Relaxed surfaces of CaMg3In2 (C2/m)

Miller indices refer to the conventional cell with roughly a = 17.4 Å, b = 4.8 Å, c = 7.8 Å, beta = 109.8°. A slab's termination, or an adsorbate's site, needn't be the most stable one. Unless it was free, the lattice is the bulk crystal's, which may come from another functional.

A (20-1) slab with Ca2Mg2 beyond the crystal's formula (10 Ca, 16 In and 26 Mg atoms), relaxed in r2SCAN:
52
Lattice="9.5059 0 0 2.3765 9.4665 0 0 0 29.1884" pbc="T T F"
Ca 2.379 7.395 7.7
Mg 7.127 7.493 8.209
Ca 4.753 2.185 8.307
Ca 9.506 2.174 8.309
In 4.772 9.307 8.69
In 9.489 9.309 8.689
In 7.13 4.522 9.138
In 2.376 4.465 9.177
Mg 4.749 6.619 9.948
Mg 9.511 6.621 9.943
Mg 2.373 9.041 10.651
Mg 7.136 9.142 10.748
Mg 2.386 1.899 10.924
Mg 7.12 1.903 10.921
Mg 4.758 3.898 11.302
Mg 9.5 3.905 11.291
Mg 2.378 6.016 11.722
Mg 7.128 6.045 11.73
In 9.509 1.448 12.965
Mg 4.752 9.073 13.009
In 4.747 1.48 13.06
Mg 9.505 9.109 13.057
In 4.751 6.112 13.261
In 9.507 6.128 13.264
Ca 2.37 3.535 14.152
Ca 7.135 3.527 14.151
Ca 2.37 7.627 15.037
Ca 7.136 7.619 15.036
In 4.755 5.042 15.927
In 9.505 5.026 15.925
In 2.383 0.207 16.128
Mg 9.507 2.045 16.131
In 7.126 0.239 16.224
Mg 4.754 2.081 16.179
Mg 2.377 5.109 17.459
Mg 7.128 5.138 17.466
Mg 9.512 7.249 17.897
Mg 4.748 7.256 17.886
Mg 2.386 9.25 18.268
Mg 7.12 9.255 18.264
Mg 2.37 2.011 18.441
Mg 7.133 2.112 18.537
Mg 4.757 4.534 19.24
Mg 9.5 4.533 19.245
In 7.13 6.688 20.011
In 2.375 6.632 20.051
In 4.734 1.846 20.498
In 9.523 1.844 20.499
Ca 4.753 8.969 20.882
Ca 9.506 8.98 20.88
Mg 2.379 3.661 20.979
Ca 7.127 3.758 21.489

A (20-1) slab with Mg2 beyond the crystal's formula (4 Ca, 8 In and 14 Mg atoms), relaxed in r2SCAN:
26
Lattice="4.753 0 0 2.3765 9.4665 0 0 0 29.1884" pbc="T T F"
Mg 2.378 7.481 8.203
Ca 4.754 2.107 8.295
In 4.755 9.244 8.702
In 2.378 4.471 9.107
Mg 4.754 6.531 9.864
Mg 2.377 9.064 10.773
Mg 2.377 1.881 10.917
Mg 4.753 3.883 11.285
Mg 2.377 6.002 11.702
In 4.753 1.468 13.028
Mg 4.753 9.081 13.036
In 4.753 6.113 13.255
Ca 2.376 3.539 14.159
Ca 2.377 7.615 15.03
In 4.753 5.04 15.934
In 2.376 0.219 16.16
Mg 4.753 2.072 16.152
Mg 2.376 5.152 17.486
Mg 4.753 7.27 17.903
Mg 2.376 9.273 18.271
Mg 2.376 2.09 18.415
Mg 4.752 4.623 19.324
In 2.375 6.682 20.081
In 4.751 1.909 20.486
Ca 4.752 9.047 20.894
Mg 2.375 3.672 20.986

A (20-1) slab with Ca2 beyond the crystal's formula (6 Ca, 8 In and 12 Mg atoms), relaxed in r2SCAN:
26
Lattice="4.753 0 0 2.3765 9.4665 0 0 0 29.1884" pbc="T T F"
Ca 2.377 7.413 7.734
Ca 4.753 2.24 8.313
In 4.754 9.352 8.685
In 2.376 4.492 9.208
Mg 4.754 6.663 9.983
Mg 2.377 9.118 10.648
Mg 2.376 1.906 10.929
Mg 4.753 3.906 11.311
Mg 2.377 6.067 11.737
In 4.753 1.454 13.01
Mg 4.753 9.09 13.033
In 4.752 6.117 13.266
Ca 2.377 3.531 14.141
Ca 2.376 7.622 15.047
In 4.754 5.037 15.922
In 2.377 0.233 16.178
Mg 4.753 2.064 16.155
Mg 2.376 5.087 17.451
Mg 4.753 7.248 17.877
Mg 2.377 9.247 18.259
Mg 2.376 2.036 18.54
Mg 4.752 4.49 19.206
In 2.377 6.661 19.981
In 4.752 1.801 20.503
Ca 4.753 8.914 20.875
Ca 2.376 3.74 21.454

A (20-1) slab with Ca2Mg2 beyond the crystal's formula (10 Ca, 16 In and 26 Mg atoms), relaxed in r2SCAN:
52
Lattice="9.5059 0 0 2.3765 9.4665 0 0 0 29.1884" pbc="T T F"
Ca 2.336 7.414 7.84
Ca 7.171 7.411 7.825
Ca 9.546 2.234 8.27
Mg 4.723 1.961 8.748
In 4.758 9.38 8.698
In 9.501 9.458 8.661
In 2.543 4.401 9.114
In 6.988 4.386 9.102
Mg 4.777 6.719 10.03
Mg 9.491 6.983 10.26
Mg 2.396 9.154 10.7
Mg 7.091 9.025 10.785
Mg 2.369 1.911 10.974
Mg 7.14 1.921 10.965
Mg 9.522 3.941 11.209
Mg 4.747 3.882 11.299
Mg 7.114 5.937 11.69
Mg 2.401 6.02 11.678
In 4.742 1.46 13.037
In 9.515 1.507 13.031
Mg 4.735 9.109 13.077
Mg 9.519 9.134 13.084
In 9.509 6.111 13.249
In 4.754 6.122 13.261
Ca 7.121 3.549 14.146
Ca 2.383 3.555 14.157
Ca 2.385 7.605 15.042
Ca 7.123 7.599 15.031
In 4.752 5.032 15.927
In 9.503 5.042 15.94
Mg 4.771 2.044 16.111
Mg 9.493 2.02 16.105
In 2.388 0.228 16.151
In 7.12 0.18 16.157
Mg 7.105 5.133 17.511
Mg 2.392 5.216 17.499
Mg 4.759 7.271 17.889
Mg 9.49 7.212 17.979
Mg 2.366 9.233 18.223
Mg 7.137 9.242 18.215
Mg 2.415 2.129 18.403
Mg 7.11 2 18.488
Mg 9.521 4.171 18.929
Mg 4.729 4.435 19.158
In 2.518 6.768 20.086
In 6.963 6.752 20.074
Mg 4.783 9.193 20.441
In 9.51 1.695 20.528
In 4.748 1.774 20.491
Ca 9.466 8.919 20.918
Ca 7.17 3.739 21.348
Ca 2.335 3.743 21.363

A (20-1) slab with Mg4 beyond the crystal's formula (8 Ca, 16 In and 28 Mg atoms), relaxed in r2SCAN:
52
Lattice="4.753 0 0 0 18.9329 0 0 0 29.1884" pbc="T T F"
Ca 0 16.999 7.82
Mg 2.376 7.412 8.221
Ca 2.376 11.578 8.269
In 0 9.263 8.604
In 2.376 0.023 8.723
Mg 0 2.005 8.757
In 2.376 4.418 9.086
In 0 13.951 9.134
Mg 0 6.733 10.063
Mg 2.376 16.266 10.074
Mg 2.376 9.039 10.751
Mg 0 18.561 10.809
Mg 0 11.355 10.872
Mg 2.376 1.927 11.032
Mg 2.376 13.398 11.225
Mg 0 3.883 11.276
Mg 2.376 5.946 11.716
Mg 0 15.503 11.701
Mg 0 9.122 13.027
In 2.376 10.955 12.959
In 0 1.488 13.099
Mg 2.376 18.579 13.116
In 0 6.123 13.252
In 2.376 15.59 13.261
Ca 0 13.018 14.099
Ca 2.376 3.538 14.197
Ca 2.376 7.615 14.991
Ca 0 17.069 15.089
In 0 5.031 15.936
In 2.376 14.497 15.927
In 0 9.665 16.089
Mg 2.376 11.508 16.073
In 2.376 0.199 16.229
Mg 0 2.031 16.161
Mg 2.376 5.208 17.472
Mg 0 14.583 17.487
Mg 0 7.271 17.912
Mg 2.376 16.689 17.963
Mg 2.376 9.227 18.157
Mg 0 18.732 18.317
Mg 2.376 2.115 18.437
Mg 0 11.525 18.379
Mg 0 4.421 19.125
Mg 2.376 13.82 19.114
In 2.376 6.735 20.102
In 0 16.135 20.054
Mg 0 9.148 20.432
In 2.376 11.131 20.465
In 0 1.891 20.584
Ca 2.376 18.508 20.92
Mg 2.376 3.742 20.967
Ca 0 13.087 21.368

A (20-1) slab with Ca2 beyond the crystal's formula (10 Ca, 16 In and 24 Mg atoms), relaxed in r2SCAN:
50
Lattice="9.5059 0 0 2.3765 9.4665 0 0 0 29.1884" pbc="T T F"
Ca 2.374 7.391 7.823
Ca 4.766 2.221 8.345
Ca 9.491 2.202 8.325
In 4.732 9.291 8.808
In 9.52 9.292 8.793
In 2.371 4.429 9.23
In 7.135 4.331 9.364
Mg 4.965 6.502 9.748
Mg 9.307 6.497 9.766
Mg 7.131 9.045 10.572
Mg 2.369 9.224 10.728
Mg 7.094 1.833 11.013
Mg 2.406 1.88 10.951
Mg 4.748 3.846 11.36
Mg 9.508 3.806 11.357
Mg 2.381 6.172 11.609
Mg 7.129 6.054 11.818
Mg 4.77 8.928 12.85
Mg 9.484 8.911 12.871
In 4.742 1.34 13.141
In 9.516 1.352 13.249
In 4.709 6.04 13.261
In 9.552 6.019 13.252
Ca 2.384 3.585 14.135
Ca 7.122 3.524 14.171
Ca 2.384 7.63 15.017
Ca 7.122 7.568 15.054
In 7.119 0.335 15.939
In 4.797 5.113 15.928
In 9.459 5.135 15.936
In 2.387 0.347 16.048
Mg 4.736 2.225 16.339
Mg 9.528 2.243 16.317
Mg 2.377 5.1 17.37
Mg 7.124 4.982 17.58
Mg 4.758 7.308 17.828
Mg 9.504 7.348 17.832
Mg 2.412 9.321 18.175
Mg 7.1 9.274 18.238
Mg 7.137 1.93 18.46
Mg 2.375 2.108 18.616
Mg 4.541 4.652 19.441
Mg 9.705 4.656 19.422
In 2.371 6.822 19.824
In 7.134 6.725 19.958
In 4.774 1.863 20.38
In 9.492 1.862 20.395
Ca 4.74 8.932 20.843
Ca 9.52 8.951 20.863
Ca 7.132 3.763 21.366

A (20-1) slab with Ca2In2 beyond the crystal's formula (10 Ca, 18 In and 24 Mg atoms), relaxed in r2SCAN:
52
Lattice="9.5059 0 0 2.3765 9.4665 0 0 0 29.1884" pbc="T T F"
Ca 2.368 7.363 7.729
In 7.132 7.368 8.165
Ca 4.738 2.15 8.336
Ca 9.517 2.103 8.325
In 4.761 9.28 8.713
In 9.502 9.294 8.739
In 7.133 4.404 9.139
In 2.362 4.419 9.169
Mg 4.754 6.595 9.971
Mg 9.499 6.601 9.983
Mg 2.378 8.968 10.731
Mg 7.129 9.058 10.767
Mg 2.398 1.886 10.952
Mg 7.105 1.87 10.984
Mg 4.755 3.879 11.342
Mg 9.497 3.871 11.31
Mg 2.377 5.949 11.718
Mg 7.122 5.951 11.73
In 9.507 1.435 13.002
Mg 4.743 9.067 13.01
In 4.744 1.434 13.07
Mg 9.512 9.082 13.058
In 4.742 6.132 13.266
In 9.508 6.121 13.262
Ca 2.374 3.521 14.184
Ca 7.134 3.514 14.169
Ca 2.372 7.639 15.02
Ca 7.132 7.633 15.004
In 4.764 5.022 15.922
In 9.503 5.032 15.927
In 2.385 0.253 16.118
Mg 9.499 2.072 16.13
In 7.128 0.252 16.186
Mg 4.763 2.087 16.178
Mg 2.384 5.203 17.459
Mg 7.129 5.204 17.47
Mg 4.751 7.275 17.847
Mg 9.515 7.283 17.878
Mg 2.401 9.284 18.204
Mg 7.108 9.268 18.236
Mg 2.377 2.096 18.421
Mg 7.128 2.186 18.458
Mg 4.752 4.559 19.217
Mg 9.513 4.553 19.206
In 7.144 6.735 20.02
In 2.373 6.75 20.049
In 9.51 1.86 20.449
In 4.745 1.874 20.475
Ca 4.768 9.004 20.853
Ca 9.495 9.05 20.864
In 2.374 3.785 21.024
Ca 7.138 3.791 21.459

A (20-1) slab with In4Mg12 beyond the crystal's formula (6 Ca, 16 In and 30 Mg atoms), relaxed in r2SCAN:
52
Lattice="9.5059 0 0 2.3765 9.4665 0 0 0 29.1884" pbc="T T F"
Mg 7.132 7.431 8.231
Mg 2.381 7.53 8.212
Ca 9.515 2.136 8.26
Mg 4.753 2.02 8.728
In 4.798 9.327 8.687
In 9.465 9.326 8.666
In 2.43 4.521 9.091
In 7.079 4.463 9.099
Mg 4.766 6.668 9.964
Mg 9.499 6.719 10.027
Mg 7.124 9.032 10.803
Mg 2.382 9.135 10.768
Mg 2.382 1.906 10.931
Mg 7.126 1.913 10.926
Mg 9.516 3.894 11.241
Mg 4.743 3.91 11.274
Mg 7.117 5.975 11.713
Mg 2.392 6.056 11.712
In 4.748 1.478 13.031
Mg 4.753 9.083 13.028
Mg 9.508 9.085 13.009
In 9.512 1.48 13.075
In 9.503 6.105 13.249
In 4.756 6.123 13.269
Ca 2.379 3.553 14.146
Ca 7.125 3.536 14.155
Ca 2.381 7.618 15.034
Ca 7.127 7.601 15.042
In 4.75 5.031 15.92
In 9.509 5.049 15.939
In 7.123 0.208 16.113
In 2.382 0.209 16.157
Mg 4.753 2.071 16.16
Mg 9.504 2.069 16.179
Mg 7.113 5.097 17.476
Mg 2.389 5.179 17.475
Mg 4.763 7.243 17.915
Mg 9.495 7.259 17.947
Mg 2.38 9.241 18.262
Mg 7.124 9.248 18.257
Mg 7.124 2.019 18.421
Mg 2.382 2.121 18.386
Mg 9.512 4.435 19.162
Mg 4.74 4.486 19.224
In 7.076 6.633 20.098
In 2.427 6.691 20.089
In 4.708 1.827 20.501
In 9.547 1.828 20.523
Mg 4.753 9.133 20.46
Ca 9.496 9.017 20.928
Mg 7.125 3.624 20.977
Mg 2.374 3.722 20.957

A (20-1) slab (4 Ca, 8 In and 12 Mg atoms), relaxed in r2SCAN:
24
Lattice="4.753 0 0 2.3765 9.4665 0 0 0 27.6842" pbc="T T F"
Ca 4.751 6.072 7.666
In 2.375 3.663 8.237
In 2.374 8.213 8.631
Mg 2.376 0.817 8.882
Mg 4.752 3.516 9.939
Mg 2.374 5.743 10.323
Mg 4.751 7.682 10.658
Mg 4.752 0.533 10.96
Mg 2.375 3.251 12.01
In 2.375 0.429 12.507
In 4.751 5.167 12.591
Ca 2.376 7.486 13.42
Ca 4.753 1.98 14.264
In 2.378 4.3 15.093
In 4.755 9.038 15.177
Mg 4.754 6.215 15.675
Mg 2.377 8.934 16.724
Mg 2.379 1.785 17.027
Mg 4.756 3.724 17.362
Mg 2.378 5.95 17.746
Mg 4.754 8.65 18.802
In 4.756 1.253 19.053
In 4.754 5.803 19.447
Ca 2.378 3.394 20.018

A (20-1) slab (4 Ca, 8 In and 12 Mg atoms), relaxed in RPBE:
24
Lattice="4.8629 0 0 2.4314 9.6283 0 0 0 27.9567" pbc="T T F"
Ca 4.862 6.235 7.683
In 2.43 3.816 8.139
In 2.43 8.436 8.585
Mg 2.433 0.957 9.029
Mg 4.861 3.556 9.925
Mg 2.429 5.886 10.373
Mg 4.862 7.843 10.712
Mg 4.863 0.544 11.048
Mg 2.43 3.336 12.076
In 2.43 0.46 12.617
In 4.862 5.274 12.661
Ca 2.432 7.604 13.552
Ca 4.863 2.024 14.405
In 2.433 4.354 15.295
In 4.864 9.168 15.339
Mg 4.864 6.293 15.88
Mg 2.431 9.085 16.909
Mg 2.433 1.785 17.245
Mg 4.865 3.742 17.584
Mg 2.433 6.072 18.031
Mg 4.861 8.671 18.928
In 4.865 1.193 19.372
In 4.864 5.813 19.817
Ca 2.432 3.393 20.274

A (20-1) slab with H added as an adsorbate (8 Ca, 1 H, 16 In and 24 Mg atoms), relaxed in RPBE with the first 32 atoms held:
49
Lattice="9.7257 0 0 2.4314 9.6283 0 0 0 27.9567" pbc="T T F"
Ca 4.862 6.235 6.433
Ca 9.725 6.235 6.433
In 2.43 3.816 6.889
In 7.293 3.816 6.889
In 2.43 8.436 7.335
In 7.292 8.436 7.335
Mg 2.433 0.957 7.779
Mg 7.296 0.957 7.779
Mg 4.861 3.556 8.675
Mg 9.724 3.556 8.675
Mg 2.429 5.886 9.123
Mg 7.292 5.886 9.123
Mg 4.862 7.843 9.462
Mg 9.725 7.843 9.462
Mg 4.863 0.544 9.798
Mg 9.726 0.544 9.798
Mg 2.43 3.336 10.826
Mg 7.293 3.336 10.826
In 2.43 0.46 11.367
In 7.293 0.46 11.367
In 4.862 5.274 11.411
In 9.725 5.274 11.411
Ca 2.432 7.604 12.302
Ca 7.294 7.604 12.302
Ca 4.863 2.024 13.155
Ca 9.726 2.024 13.155
In 2.433 4.354 14.045
In 7.295 4.354 14.045
In 4.864 9.168 14.089
In 9.727 9.168 14.089
Mg 4.864 6.293 14.63
Mg 9.727 6.293 14.63
Mg 2.38 8.727 15.596
Mg 7.322 9.154 15.738
Mg 2.51 1.792 16.044
Mg 7.303 1.821 15.979
Mg 4.921 3.722 16.326
Mg 9.761 3.743 16.262
Mg 2.632 5.842 16.783
Mg 7.162 6.049 16.761
Mg 4.853 8.47 17.573
In 9.811 1.054 17.798
Mg 9.664 9.01 17.913
In 9.766 6.11 18.124
In 4.807 1.375 18.265
In 4.921 5.564 18.781
Ca 1.954 3.413 19.241
Ca 7.838 3.39 19.188
H 9.745 3.379 20.325

A (20-1) slab with H added as an adsorbate (8 Ca, 1 H, 16 In and 24 Mg atoms), relaxed in RPBE with the first 32 atoms held:
49
Lattice="9.7257 0 0 2.4314 9.6283 0 0 0 27.9567" pbc="T T F"
Ca 4.862 6.235 6.433
Ca 9.725 6.235 6.433
In 2.43 3.816 6.889
In 7.293 3.816 6.889
In 2.43 8.436 7.335
In 7.292 8.436 7.335
Mg 2.433 0.957 7.779
Mg 7.296 0.957 7.779
Mg 4.861 3.556 8.675
Mg 9.724 3.556 8.675
Mg 2.429 5.886 9.123
Mg 7.292 5.886 9.123
Mg 4.862 7.843 9.462
Mg 9.725 7.843 9.462
Mg 4.863 0.544 9.798
Mg 9.726 0.544 9.798
Mg 2.43 3.336 10.826
Mg 7.293 3.336 10.826
In 2.43 0.46 11.367
In 7.293 0.46 11.367
In 4.862 5.274 11.411
In 9.725 5.274 11.411
Ca 2.432 7.604 12.302
Ca 7.294 7.604 12.302
Ca 4.863 2.024 13.155
Ca 9.726 2.024 13.155
In 2.433 4.354 14.045
In 7.295 4.354 14.045
In 4.864 9.168 14.089
In 9.727 9.168 14.089
Mg 4.864 6.293 14.63
Mg 9.727 6.293 14.63
Mg 2.434 9.071 15.618
Mg 7.286 9.144 15.674
Mg 2.279 1.797 15.923
Mg 7.244 1.76 16.014
Mg 4.836 3.71 16.337
Mg 9.63 3.762 16.338
Mg 2.404 6.108 16.78
Mg 7.307 6.148 16.797
H 3.452 2.574 17.235
Mg 9.795 8.549 17.544
Mg 4.816 8.657 17.684
In 9.638 1.191 18.092
In 4.893 1.061 18.317
In 4.854 5.804 18.528
In 9.725 5.779 18.632
Ca 2.418 3.345 18.997
Ca 7.27 3.423 19.035

A (20-1) slab with H added as an adsorbate (8 Ca, 1 H, 16 In and 24 Mg atoms), relaxed in RPBE with the first 32 atoms held:
49
Lattice="9.7257 0 0 2.4314 9.6283 0 0 0 27.9567" pbc="T T F"
Ca 4.862 6.235 6.433
Ca 9.725 6.235 6.433
In 2.43 3.816 6.889
In 7.293 3.816 6.889
In 2.43 8.436 7.335
In 7.292 8.436 7.335
Mg 2.433 0.957 7.779
Mg 7.296 0.957 7.779
Mg 4.861 3.556 8.675
Mg 9.724 3.556 8.675
Mg 2.429 5.886 9.123
Mg 7.292 5.886 9.123
Mg 4.862 7.843 9.462
Mg 9.725 7.843 9.462
Mg 4.863 0.544 9.798
Mg 9.726 0.544 9.798
Mg 2.43 3.336 10.826
Mg 7.293 3.336 10.826
In 2.43 0.46 11.367
In 7.293 0.46 11.367
In 4.862 5.274 11.411
In 9.725 5.274 11.411
Ca 2.432 7.604 12.302
Ca 7.294 7.604 12.302
Ca 4.863 2.024 13.155
Ca 9.726 2.024 13.155
In 2.433 4.354 14.045
In 7.295 4.354 14.045
In 4.864 9.168 14.089
In 9.727 9.168 14.089
Mg 4.864 6.293 14.63
Mg 9.727 6.293 14.63
Mg 7.271 8.983 15.641
Mg 2.45 9.119 15.702
Mg 2.425 1.805 15.988
Mg 7.312 1.777 16.022
Mg 4.872 3.738 16.263
Mg 9.729 3.736 16.365
Mg 7.381 5.987 16.759
Mg 2.359 6.056 16.759
Mg 9.719 8.587 17.646
Mg 4.827 8.894 17.876
In 4.902 1.136 18.023
In 9.677 1.294 18.211
In 4.868 5.968 18.373
In 9.741 5.716 18.682
Ca 2.762 3.435 19.076
Ca 6.979 3.461 19.104
H 4.858 4.408 19.842

A (20-1) slab with OH added as an adsorbate (8 Ca, 1 H, 16 In, 24 Mg and 1 O atoms), relaxed in RPBE with the first 32 atoms held:
50
Lattice="9.7257 0 0 2.4314 9.6283 0 0 0 27.9567" pbc="T T F"
Ca 4.862 6.235 6.433
Ca 9.725 6.235 6.433
In 2.43 3.816 6.889
In 7.293 3.816 6.889
In 2.43 8.436 7.335
In 7.292 8.436 7.335
Mg 2.433 0.957 7.779
Mg 7.296 0.957 7.779
Mg 4.861 3.556 8.675
Mg 9.724 3.556 8.675
Mg 2.429 5.886 9.123
Mg 7.292 5.886 9.123
Mg 4.862 7.843 9.462
Mg 9.725 7.843 9.462
Mg 4.863 0.544 9.798
Mg 9.726 0.544 9.798
Mg 2.43 3.336 10.826
Mg 7.293 3.336 10.826
In 2.43 0.46 11.367
In 7.293 0.46 11.367
In 4.862 5.274 11.411
In 9.725 5.274 11.411
Ca 2.432 7.604 12.302
Ca 7.294 7.604 12.302
Ca 4.863 2.024 13.155
Ca 9.726 2.024 13.155
In 2.433 4.354 14.045
In 7.295 4.354 14.045
In 4.864 9.168 14.089
In 9.727 9.168 14.089
Mg 4.864 6.293 14.63
Mg 9.727 6.293 14.63
Mg 7.206 8.663 15.642
Mg 2.482 9.172 15.804
Mg 2.476 1.828 15.966
Mg 7.395 1.793 16.064
Mg 9.812 3.699 16.245
Mg 4.918 3.768 16.291
Mg 7.567 5.772 16.808
Mg 2.252 6.012 16.786
Mg 9.705 8.381 17.54
In 4.988 1.061 17.773
In 4.935 6.297 17.954
Mg 4.783 9.2 18.089
In 9.653 1.489 18.337
In 9.795 5.35 18.855
Ca 3.037 3.395 19.259
Ca 6.757 3.451 19.335
O 4.87 3.571 20.573
H 4.842 3.986 21.449

A (20-1) slab (8 Ca, 16 In and 24 Mg atoms), relaxed in RPBE with the first 32 atoms held:
48
Lattice="9.7257 0 0 2.4314 9.6283 0 0 0 27.9567" pbc="T T F"
Ca 4.862 6.235 6.433
Ca 9.725 6.235 6.433
In 2.43 3.816 6.889
In 7.293 3.816 6.889
In 2.43 8.436 7.335
In 7.292 8.436 7.335
Mg 2.433 0.957 7.779
Mg 7.296 0.957 7.779
Mg 4.861 3.556 8.675
Mg 9.724 3.556 8.675
Mg 2.429 5.886 9.123
Mg 7.292 5.886 9.123
Mg 4.862 7.843 9.462
Mg 9.725 7.843 9.462
Mg 4.863 0.544 9.798
Mg 9.726 0.544 9.798
Mg 2.43 3.336 10.826
Mg 7.293 3.336 10.826
In 2.43 0.46 11.367
In 7.293 0.46 11.367
In 4.862 5.274 11.411
In 9.725 5.274 11.411
Ca 2.432 7.604 12.302
Ca 7.294 7.604 12.302
Ca 4.863 2.024 13.155
Ca 9.726 2.024 13.155
In 2.433 4.354 14.045
In 7.295 4.354 14.045
In 4.864 9.168 14.089
In 9.727 9.168 14.089
Mg 4.864 6.293 14.63
Mg 9.727 6.293 14.63
Mg 2.43 9.099 15.647
Mg 7.293 9.1 15.648
Mg 2.428 1.787 15.982
Mg 7.29 1.786 15.982
Mg 4.855 3.743 16.334
Mg 9.718 3.743 16.334
Mg 2.432 6.099 16.759
Mg 7.292 6.101 16.76
Mg 4.853 8.691 17.676
Mg 9.717 8.692 17.677
In 4.856 1.206 18.115
In 9.718 1.205 18.112
In 4.86 5.83 18.554
In 9.726 5.83 18.551
Ca 2.426 3.394 19.007
Ca 7.294 3.4 19.005

A (20-1) slab with O added as an adsorbate (8 Ca, 16 In, 24 Mg and 1 O atoms), relaxed in RPBE with the first 32 atoms held:
49
Lattice="9.7257 0 0 2.4314 9.6283 0 0 0 27.9567" pbc="T T F"
Ca 4.862 6.235 6.433
Ca 9.725 6.235 6.433
In 2.43 3.816 6.889
In 7.293 3.816 6.889
In 2.43 8.436 7.335
In 7.292 8.436 7.335
Mg 2.433 0.957 7.779
Mg 7.296 0.957 7.779
Mg 4.861 3.556 8.675
Mg 9.724 3.556 8.675
Mg 2.429 5.886 9.123
Mg 7.292 5.886 9.123
Mg 4.862 7.843 9.462
Mg 9.725 7.843 9.462
Mg 4.863 0.544 9.798
Mg 9.726 0.544 9.798
Mg 2.43 3.336 10.826
Mg 7.293 3.336 10.826
In 2.43 0.46 11.367
In 7.293 0.46 11.367
In 4.862 5.274 11.411
In 9.725 5.274 11.411
Ca 2.432 7.604 12.302
Ca 7.294 7.604 12.302
Ca 4.863 2.024 13.155
Ca 9.726 2.024 13.155
In 2.433 4.354 14.045
In 7.295 4.354 14.045
In 4.864 9.168 14.089
In 9.727 9.168 14.089
Mg 4.864 6.293 14.63
Mg 9.727 6.293 14.63
Mg 7.249 8.88 15.705
Mg 2.406 9.286 15.654
Mg 7.336 1.825 16.044
Mg 9.873 3.732 16.123
Mg 2.494 1.637 16.15
Mg 4.869 3.736 16.33
Mg 7.505 5.873 16.806
Mg 2.363 6.137 16.868
O 2.095 8.115 17.246
Mg 9.84 8.349 17.521
In 5.013 1.028 18.085
Mg 3.808 8.625 18.217
In 9.705 1.753 18.299
In 4.999 5.935 18.431
In 9.776 5.232 18.767
Ca 2.822 3.361 19.121
Ca 7.004 3.389 19.199

A (20-1) slab with O added as an adsorbate (8 Ca, 16 In, 24 Mg and 1 O atoms), relaxed in RPBE with the first 32 atoms held:
49
Lattice="9.7257 0 0 2.4314 9.6283 0 0 0 27.9567" pbc="T T F"
Ca 4.862 6.235 6.433
Ca 9.725 6.235 6.433
In 2.43 3.816 6.889
In 7.293 3.816 6.889
In 2.43 8.436 7.335
In 7.292 8.436 7.335
Mg 2.433 0.957 7.779
Mg 7.296 0.957 7.779
Mg 4.861 3.556 8.675
Mg 9.724 3.556 8.675
Mg 2.429 5.886 9.123
Mg 7.292 5.886 9.123
Mg 4.862 7.843 9.462
Mg 9.725 7.843 9.462
Mg 4.863 0.544 9.798
Mg 9.726 0.544 9.798
Mg 2.43 3.336 10.826
Mg 7.293 3.336 10.826
In 2.43 0.46 11.367
In 7.293 0.46 11.367
In 4.862 5.274 11.411
In 9.725 5.274 11.411
Ca 2.432 7.604 12.302
Ca 7.294 7.604 12.302
Ca 4.863 2.024 13.155
Ca 9.726 2.024 13.155
In 2.433 4.354 14.045
In 7.295 4.354 14.045
In 4.864 9.168 14.089
In 9.727 9.168 14.089
Mg 4.864 6.293 14.63
Mg 9.727 6.293 14.63
Mg 7.254 8.883 15.611
Mg 2.466 9.165 15.735
Mg 2.448 1.823 15.999
Mg 7.323 1.791 16.054
Mg 4.883 3.757 16.238
Mg 9.756 3.727 16.329
Mg 7.438 5.91 16.726
Mg 2.323 6.046 16.714
Mg 9.718 8.508 17.574
In 4.941 1.067 17.929
Mg 4.77 9.111 18.07
In 9.619 1.365 18.254
In 4.887 6.199 18.335
In 9.755 5.645 18.706
Ca 2.96 3.519 19.197
Ca 6.771 3.554 19.249
O 4.851 4.406 19.674

A (20-1) slab with CO added as an adsorbate (1 C, 8 Ca, 16 In, 24 Mg and 1 O atoms), relaxed in RPBE with the first 32 atoms held:
50
Lattice="9.7257 0 0 2.4314 9.6283 0 0 0 27.9567" pbc="T T F"
Ca 4.862 6.235 6.433
Ca 9.725 6.235 6.433
In 2.43 3.816 6.889
In 7.293 3.816 6.889
In 2.43 8.436 7.335
In 7.292 8.436 7.335
Mg 2.433 0.957 7.779
Mg 7.296 0.957 7.779
Mg 4.861 3.556 8.675
Mg 9.724 3.556 8.675
Mg 2.429 5.886 9.123
Mg 7.292 5.886 9.123
Mg 4.862 7.843 9.462
Mg 9.725 7.843 9.462
Mg 4.863 0.544 9.798
Mg 9.726 0.544 9.798
Mg 2.43 3.336 10.826
Mg 7.293 3.336 10.826
In 2.43 0.46 11.367
In 7.293 0.46 11.367
In 4.862 5.274 11.411
In 9.725 5.274 11.411
Ca 2.432 7.604 12.302
Ca 7.294 7.604 12.302
Ca 4.863 2.024 13.155
Ca 9.726 2.024 13.155
In 2.433 4.354 14.045
In 7.295 4.354 14.045
In 4.864 9.168 14.089
In 9.727 9.168 14.089
Mg 4.864 6.293 14.63
Mg 9.727 6.293 14.63
Mg 7.286 9.029 15.628
Mg 2.43 9.12 15.663
Mg 2.409 1.816 15.961
Mg 7.294 1.806 15.989
Mg 4.839 3.758 16.326
Mg 9.719 3.756 16.367
Mg 7.366 6.038 16.704
Mg 2.388 6.072 16.728
Mg 9.713 8.699 17.674
Mg 4.834 8.834 17.741
In 4.876 1.219 18.004
In 9.675 1.236 18.136
In 4.895 5.949 18.378
In 9.734 5.846 18.571
Ca 2.466 3.385 19.061
Ca 7.145 3.452 19.084
C 4.996 3.437 20.315
O 3.982 3.424 20.964
